Relaxed structures: Tl2Se5

In Tl2Se5, every Se atom was replaced by S or Te. Each began in the structure of Tl2Se5, and the atoms and the lattice relaxed within its symmetry.

Tl2Se5 (C2/m), relaxed in PBEsol (VASP):
{"group": "C2/m", "cell": {"a": 10.38, "b": 8.222, "c": 4.896, "beta": 117.02}, "sites": [["Se", "2a", 0, 0, 0], ["Se", "8j", 0.0941, 0.2327, 0.7599], ["Tl", "4i", 0.1843, 0.5, 0.3595]]}

Tl2S5 (C2/m), unstable to distortion according to a learned potential, relaxed in PBEsol (VASP):
{"group": "C2/m", "cell": {"a": 10.041, "b": 8.068, "c": 4.43, "beta": 115.8}, "sites": [["S", "2a", 0, 0, 0], ["S", "8j", 0.0832, 0.2142, 0.7388], ["Tl", "4i", 0.1812, 0.5, 0.3616]]}

Tl2Te5 (C2/m), relaxed in PBEsol (VASP):
{"group": "C2/m", "cell": {"a": 10.956, "b": 8.526, "c": 5.43, "beta": 114.37}, "sites": [["Te", "2a", 0, 0, 0], ["Te", "8j", 0.1087, 0.2589, 0.7753], ["Tl", "4i", 0.2018, 0.5, 0.3713]]}

Tl2S5 (C2/m), held on the lattice of Tl2Se5, relaxed in r2SCAN (VASP):
{"group": "C2/m", "cell": {"a": 10.674, "b": 8.394, "c": 4.976, "beta": 115.79}, "sites": [["S", "2a", 0, 0, 0], ["S", "8j", 0.0677, 0.2089, 0.7211], ["Tl", "4i", 0.1962, 0.5, 0.319]]}

Tl2S5 (C2/m), held on the lattice of Tl2Se5, relaxed in PBEsol (VASP):
{"group": "C2/m", "cell": {"a": 10.391, "b": 8.217, "c": 4.895, "beta": 117.03}, "sites": [["S", "2a", 0, 0, 0], ["S", "8j", 0.0723, 0.2097, 0.7284], ["Tl", "4i", 0.1891, 0.5, 0.3191]]}
